Relaxed crystal structures

Mg2TiIr5B2 (P4/mbm), relaxed in r2SCAN:
{"group": "P4/mbm", "cell": {"a": 9.458, "c": 2.947}, "sites": [["Mg", "4g", 0.1771, 0.6771, 0], ["Ti", "2a", 0, 0, 0], ["Ir", "2c", 0, 0.5, 0.5], ["Ir", "8j", 0.0711, 0.2164, 0.5], ["B", "4g", 0.3763, 0.8763, 0]]}

LiMg2Pd5B2 (P4/mbm), relaxed in r2SCAN:
{"group": "P4/mbm", "cell": {"a": 9.268, "c": 3.069}, "sites": [["Mg", "4g", 0.1747, 0.6747, 0], ["Li", "2a", 0, 0, 0], ["Pd", "2c", 0, 0.5, 0.5], ["Pd", "8j", 0.0726, 0.2145, 0.5], ["B", "4g", 0.3718, 0.8718, 0]]}

Ir5Zn2SiB2 (P4/mbm), relaxed in r2SCAN:
{"group": "P4/mbm", "cell": {"a": 9.313, "c": 2.857}, "sites": [["Zn", "4g", 0.1739, 0.6739, 0], ["Si", "2a", 0, 0, 0], ["Ir", "2c", 0, 0.5, 0.5], ["Ir", "8j", 0.0794, 0.2053, 0.5], ["B", "4g", 0.3729, 0.8729, 0]]}

Ir5Zn2GeB2 (P4/mbm), relaxed in r2SCAN:
{"group": "P4/mbm", "cell": {"a": 9.382, "c": 2.883}, "sites": [["Zn", "4g", 0.1742, 0.6742, 0], ["Ge", "2a", 0, 0, 0], ["Ir", "2c", 0, 0.5, 0.5], ["Ir", "8j", 0.0793, 0.2095, 0.5], ["B", "4g", 0.3737, 0.8737, 0]]}

Ir5CuZn2B2 (P4/mbm), relaxed in r2SCAN:
{"group": "P4/mbm", "cell": {"a": 9.319, "c": 2.867}, "sites": [["Zn", "4g", 0.1768, 0.6768, 0], ["Cu", "2a", 0, 0, 0], ["Ir", "2c", 0, 0.5, 0.5], ["Ir", "8j", 0.0741, 0.2121, 0.5], ["B", "4g", 0.3716, 0.8716, 0]]}

Ir5Zn2GaB2 (P4/mbm), relaxed in r2SCAN:
{"group": "P4/mbm", "cell": {"a": 9.369, "c": 2.885}, "sites": [["Zn", "4g", 0.1756, 0.6756, 0], ["Ga", "2a", 0, 0, 0], ["Ir", "2c", 0, 0.5, 0.5], ["Ir", "8j", 0.0776, 0.2113, 0.5], ["B", "4g", 0.3732, 0.8732, 0]]}

Ir5Zn2B2As (P4/mbm), relaxed in r2SCAN:
{"group": "P4/mbm", "cell": {"a": 9.376, "c": 2.92}, "sites": [["Zn", "4g", 0.1744, 0.6744, 0], ["As", "2a", 0, 0, 0], ["Ir", "2c", 0, 0.5, 0.5], ["Ir", "8j", 0.078, 0.2125, 0.5], ["B", "4g", 0.3739, 0.8739, 0]]}

Ir5Zn2GeB2 (Pmmm), relaxed in r2SCAN:
{"group": "Pmmm", "cell": {"a": 2.902, "b": 2.835, "c": 15.327}, "sites": [["Ir", "1a", 0, 0, 0], ["Zn", "2t", 0.5, 0.5, 0.1072], ["Ir", "2q", 0, 0, 0.2307], ["B", "2t", 0.5, 0.5, 0.2863], ["Ir", "2s", 0.5, 0, 0.3969], ["Ge", "1g", 0, 0.5, 0.5]]}

Ir5Zn2GeB2 (Pmc21), relaxed in r2SCAN:
{"group": "Pmc2_1", "cell": {"a": 2.865, "b": 9.119, "c": 9.866}, "sites": [["Ge", "2a", 0, 0.9798, 0.674], ["Zn", "2a", 0, 0.5555, 0.3628], ["Zn", "2a", 0, 0.7645, 0.0204], ["Ir", "2b", 0.5, 0.7897, 0.5493], ["Ir", "2b", 0.5, 0.764, 0.2524], ["Ir", "2b", 0.5, 0.6744, 0.8073], ["Ir", "2b", 0.5, 0.5244, 0.08], ["Ir", "2b", 0.5, 0.9628, 0.8824], ["B", "2a", 0, 0.1444, 0.8903], ["B", "2a", 0, 0.3721, 0.1531]]}
